Relaxed crystal structures

CrH (Fm-3m), no spin, relaxed in r2SCAN:
{"group": "Fm-3m", "cell": {"a": 3.751}, "sites": [["Cr", "4a", 0, 0, 0], ["H", "4b", 0.5, 0.5, 0.5]]}

V2CH (P-3m1), relaxed in r2SCAN:
{"group": "P-3m1", "cell": {"a": 2.898, "c": 4.603}, "sites": [["V", "2d", "1/3", "2/3", 0.2449], ["C", "1a", 0, 0, 0], ["H", "1b", 0, 0, 0.5]]}

V2CH (P3m1), relaxed in r2SCAN:
{"group": "P3m1", "cell": {"a": 2.942, "c": 4.67}, "sites": [["V", "1a", 0, 0, 0], ["V", "1b", "1/3", "2/3", 0.4699], ["C", "1c", "2/3", "1/3", 0.2273], ["H", "1a", 0, 0, 0.6285]]}

V2CH2 (P-3m1), relaxed in PBEsol:
{"group": "P-3m1", "cell": {"a": 2.953, "c": 4.746}, "sites": [["V", "2d", "1/3", "2/3", 0.2285], ["C", "1a", 0, 0, 0], ["H", "2d", "1/3", "2/3", 0.6092]]}

V2MoH (I-4m2), relaxed in r2SCAN:
{"group": "I-4m2", "cell": {"a": 3.1, "c": 9.308}, "sites": [["Mo", "2a", 0, 0, 0], ["V", "4e", 0, 0, 0.3401], ["H", "2c", 0, 0.5, 0.25]]}

V2NH (P-3m1), relaxed in PBEsol:
{"group": "P-3m1", "cell": {"a": 2.842, "c": 4.566}, "sites": [["V", "2d", "1/3", "2/3", 0.2449], ["N", "1a", 0, 0, 0], ["H", "1b", 0, 0, 0.5]]}

V2CH (R-3m), relaxed in r2SCAN:
{"group": "R-3m", "cell": {"a": 2.898, "c": 13.892}, "sites": [["V", "6c", 0, 0, 0.2528], ["C", "3a", 0, 0, 0], ["H", "3b", 0, 0, 0.5]]}

V2CH (I41/amd), relaxed in r2SCAN:
{"group": "I4_1/amd", "origin": 1, "cell": {"a": 4.08, "c": 8.149}, "sites": [["C", "4a", 0, 0, 0], ["H", "4b", 0, 0, 0.5], ["V", "8e", 0, 0, 0.2412]]}

V2H (C222), relaxed in PBEsol:
{"group": "C222", "cell": {"a": 4.331, "b": 3.032, "c": 4.336}, "sites": [["V", "4k", 0.25, 0.25, 0.2706], ["H", "2a", 0, 0, 0]]}

V2ReH (I-4m2), relaxed in r2SCAN:
{"group": "I-4m2", "cell": {"a": 3.067, "c": 9.208}, "sites": [["Re", "2a", 0, 0, 0], ["V", "4e", 0, 0, 0.3386], ["H", "2c", 0, 0.5, 0.25]]}

V2Mo3H (I-4m2), relaxed in PBEsol:
{"group": "I-4m2", "cell": {"a": 3.098, "c": 15.477}, "sites": [["Mo", "2a", 0, 0, 0], ["Mo", "4e", 0, 0, 0.3988], ["V", "4e", 0, 0, 0.1973], ["H", "2c", 0, 0.5, 0.25]]}

V3C2H (R-3m), relaxed in PBEsol:
{"group": "R-3m", "cell": {"a": 2.89, "c": 20.838}, "sites": [["V", "3a", 0, 0, 0], ["V", "6c", 0, 0, 0.2227], ["C", "6c", 0, 0, 0.3915], ["H", "3b", 0, 0, 0.5]]}

V2Mo2H (P-4m2), relaxed in r2SCAN:
{"group": "P-4m2", "cell": {"a": 3.114, "c": 6.227}, "sites": [["H", "1a", 0, 0, 0], ["V", "2g", 0, 0.5, 0.1315], ["Mo", "2g", 0, 0.5, 0.6252]]}

V2Mo3H (I-4m2), relaxed in r2SCAN:
{"group": "I-4m2", "cell": {"a": 3.125, "c": 15.606}, "sites": [["Mo", "2a", 0, 0, 0], ["Mo", "4e", 0, 0, 0.3991], ["V", "4e", 0, 0, 0.1974], ["H", "2c", 0, 0.5, 0.25]]}
